Relaxed structures: I-42d CuGaSe2(110) on F-43m YNiSb(110)

2 cells of CuGaSe2(110) on 3 of YNiSb(110), with [1-10] along [1-1-2]; the film is strained by −1.0% and −2.3% in the plane and +1.2% along its normal. The learned potential PET-MAD placed the film on the substrate, for up to three pairs of terminations. DFT then relaxed up to 6 Å on each side of the interface, with the rest of the substrate held and the rest of the film rigid, and the same atoms of each slab alone.

The strained slab of I-42d CuGaSe2(110) alone (24 Cu, 24 Ga and 48 Se atoms), relaxed in r2SCAN+rVV10:
96
Lattice="4.4633 6.312 0 -8.9265 6.312 0 0 0 35.84" pbc="T T F"
Se -4.334 5.612 6.512
Se 2.36 5.61 6.512
Se 0.143 2.383 6.88
Se -2.088 8.697 6.879
Cu -1.896 1.359 7.513
Ga -6.184 4.661 7.48
Ga 0.51 4.66 7.479
Cu -4.128 7.673 7.511
Cu -3.572 4.97 8.674
Cu 3.123 4.971 8.674
Se -3.304 2.537 8.945
Se -1.164 5.521 8.946
Ga -7.763 7.921 8.909
Ga -1.068 7.921 8.908
Se -5.535 8.85 8.946
Se -3.395 11.833 8.947
Ga -2.194 1.706 10.922
Se 0.086 2.451 10.926
Cu -6.675 4.829 10.913
Cu 0.02 4.829 10.912
Se -4.421 5.608 10.872
Se 2.274 5.609 10.872
Ga -4.425 8.018 10.922
Se -2.146 8.763 10.926
Cu 1.131 1.689 12.911
Se -3.308 2.436 12.926
Ga -3.32 4.838 12.913
Ga 3.374 4.838 12.913
Se -7.748 5.624 12.901
Se -1.053 5.624 12.901
Cu -1.101 8.001 12.911
Se -5.54 8.748 12.926
Cu -2.216 1.693 14.914
Se 0.041 2.436 14.903
Ga -6.667 4.837 14.917
Ga 0.028 4.837 14.917
Se -4.4 5.626 14.929
Se 2.295 5.626 14.929
Cu -4.447 8.005 14.914
Se -2.191 8.748 14.903
Ga 1.143 1.682 16.919
Se -3.285 2.468 16.907
Cu -3.333 4.845 16.916
Cu 3.362 4.845 16.916
Se -7.771 5.592 16.932
Se -1.076 5.593 16.932
Ga -1.089 7.994 16.919
Se -5.516 8.78 16.907
Ga -2.204 1.681 18.922
Se 0.063 2.47 18.934
Cu -6.679 4.849 18.919
Cu 0.016 4.849 18.919
Se -4.423 5.592 18.908
Se 2.272 5.592 18.908
Ga -4.436 7.993 18.922
Se -2.169 8.782 18.934
Cu 1.131 1.689 20.922
Se -3.308 2.436 20.937
Ga -3.32 4.838 20.924
Ga 3.374 4.838 20.924
Se -7.748 5.624 20.912
Se -1.053 5.624 20.912
Cu -1.101 8.001 20.922
Se -5.54 8.748 20.937
Cu -2.216 1.693 22.925
Se 0.041 2.436 22.914
Ga -6.667 4.837 22.927
Ga 0.028 4.837 22.927
Se -4.4 5.626 22.939
Se 2.295 5.626 22.939
Cu -4.447 8.005 22.925
Se -2.191 8.748 22.914
Ga 1.148 1.706 24.922
Se -3.269 2.446 24.913
Cu -3.327 4.83 24.921
Cu 3.368 4.83 24.921
Ga -1.084 8.018 24.922
Se -5.501 8.758 24.913
Se -7.766 5.61 24.964
Se -1.071 5.61 24.964
Ga -2.175 1.604 26.922
Se 0.043 2.534 26.893
Se -4.496 5.523 26.899
Se 2.199 5.523 26.899
Ga -4.407 7.916 26.922
Se -2.189 8.846 26.893
Cu -6.919 4.978 27.153
Cu -0.224 4.978 27.153
Cu -7.471 7.673 28.324
Cu -0.777 7.673 28.324
Ga -2.832 4.645 28.367
Ga -5.063 10.957 28.367
Se -3.181 2.366 28.956
Se -5.413 8.678 28.956
Se -7.68 5.601 29.328
Se -0.986 5.601 29.328
